Relaxed surfaces of Zr2CoP (P21/m)

Miller indices refer to the conventional cell with roughly a = 5.2 Å, b = 3.6 Å, c = 7.4 Å, beta = 110.1°. A slab's termination, or an adsorbate's site, needn't be the most stable one. Unless it was free, the lattice is the bulk crystal's, which may come from another functional.

A (012) slab (16 Co, 16 P and 32 Zr atoms), relaxed in RPBE:
64
Lattice="10.4769 0 0 2.6142 10.2503 0 0 0 23.4774" pbc="T T F"
P 3.938 1.726 7.528
P 5.246 6.851 7.528
Co 9.859 4.253 7.68
Co 11.166 9.378 7.68
Zr 1.923 3.627 7.783
Zr 3.23 8.752 7.783
Zr 6.461 0.968 7.879
Zr 7.768 6.093 7.879
P 7.713 3.355 8.192
P 9.02 8.48 8.192
Co 1.921 0.845 8.318
Zr 9.851 1.48 8.334
Zr 5.088 4.115 8.256
Co 3.228 5.97 8.318
Zr 11.158 6.605 8.334
Zr 6.395 9.241 8.256
Co 7.286 4.906 9.989
Co 8.593 10.031 9.989
P 1.388 2.379 10.056
Zr 9.852 4.28 10.142
P 2.695 7.504 10.056
Zr 11.159 9.405 10.142
Zr 4.005 1.666 10.274
Zr 5.312 6.791 10.274
Zr 2.646 4.783 10.703
Zr 3.953 9.908 10.703
Zr 7.283 2.152 10.767
Zr 8.59 7.278 10.767
Co 9.862 1.55 10.875
P 5.295 4.059 10.909
Co 11.169 6.676 10.875
P 6.602 9.184 10.909
Co 3.383 0.416 12.603
P 9.257 3.032 12.568
Co 4.69 5.541 12.603
P 10.564 8.157 12.568
Zr 7.269 4.939 12.711
Zr 8.576 10.064 12.711
Zr 1.428 2.308 12.775
Zr 2.735 7.433 12.775
Zr 9.24 0.3 13.203
Zr 10.547 5.425 13.203
Zr 4.7 2.811 13.336
Zr 6.007 7.936 13.336
P 2.686 4.712 13.421
P 3.993 9.837 13.421
Co 7.266 2.185 13.488
Co 8.573 7.31 13.488
Zr 3.394 0.486 15.143
Zr 4.701 5.611 15.143
Co 0.846 1.121 15.159
Zr 9.463 2.976 15.221
Co 2.153 6.246 15.159
Zr 10.77 8.101 15.221
P 6.838 3.736 15.286
P 8.145 8.861 15.286
Zr 6.783 0.998 15.598
Zr 8.09 6.123 15.598
Zr 2.151 3.464 15.695
Zr 3.458 8.59 15.695
Co 4.693 2.838 15.797
Co 6 7.963 15.797
P 9.306 0.24 15.95
P 10.613 5.365 15.95

A (012) slab with Cl added as an adsorbate (1 Cl, 16 Co, 16 P and 32 Zr atoms), relaxed in RPBE with the first 32 atoms held:
65
Lattice="10.4769 0 0 2.6142 10.2503 0 0 0 23.4774" pbc="T T F"
P 3.938 1.726 6.278
P 5.246 6.851 6.278
Co 9.859 4.253 6.43
Co 11.166 9.378 6.43
Zr 1.923 3.627 6.533
Zr 3.23 8.752 6.533
Zr 6.461 0.968 6.629
Zr 7.768 6.093 6.629
P 7.713 3.355 6.942
P 9.02 8.48 6.942
Zr 5.088 4.115 7.006
Zr 6.395 9.241 7.006
Co 1.921 0.845 7.068
Zr 9.851 1.48 7.084
Co 3.228 5.97 7.068
Zr 11.158 6.605 7.084
Co 7.286 4.906 8.739
Co 8.593 10.031 8.739
P 1.388 2.379 8.806
P 2.695 7.504 8.806
Zr 9.852 4.28 8.892
Zr 11.159 9.405 8.892
Zr 4.005 1.666 9.024
Zr 5.312 6.791 9.024
Zr 7.283 2.152 9.517
Zr 2.646 4.783 9.453
Zr 8.59 7.278 9.517
Zr 3.953 9.908 9.453
Co 9.862 1.55 9.625
Co 11.169 6.676 9.625
P 5.295 4.059 9.659
P 6.602 9.184 9.659
Co 3.381 0.414 11.347
P 9.256 3.035 11.313
P 10.555 8.15 11.32
Co 4.703 5.547 11.364
Zr 1.428 2.315 11.521
Zr 7.269 4.953 11.485
Zr 2.735 7.432 11.529
Zr 8.572 10.064 11.454
Zr 9.23 0.302 11.945
Zr 10.551 5.426 11.947
Zr 4.702 2.824 12.103
Zr 6 7.953 12.089
P 3.979 9.847 12.147
Co 7.27 2.178 12.235
P 2.698 4.719 12.182
Co 8.555 7.289 12.236
Zr 3.368 0.468 13.88
Co 0.822 1.123 13.896
Co 2.157 6.25 13.907
Zr 9.453 2.977 13.966
P 6.833 3.706 13.993
Zr 4.696 5.632 13.95
Zr 10.76 8.096 13.963
P 8.111 8.826 13.987
Zr 6.752 0.987 14.336
Zr 2.154 3.464 14.443
Zr 8.12 6.086 14.429
Zr 3.428 8.655 14.434
Co 4.683 2.84 14.561
Co 5.942 8.057 14.645
P 9.279 0.256 14.699
P 10.619 5.363 14.695
Cl 6.159 6.379 16.219
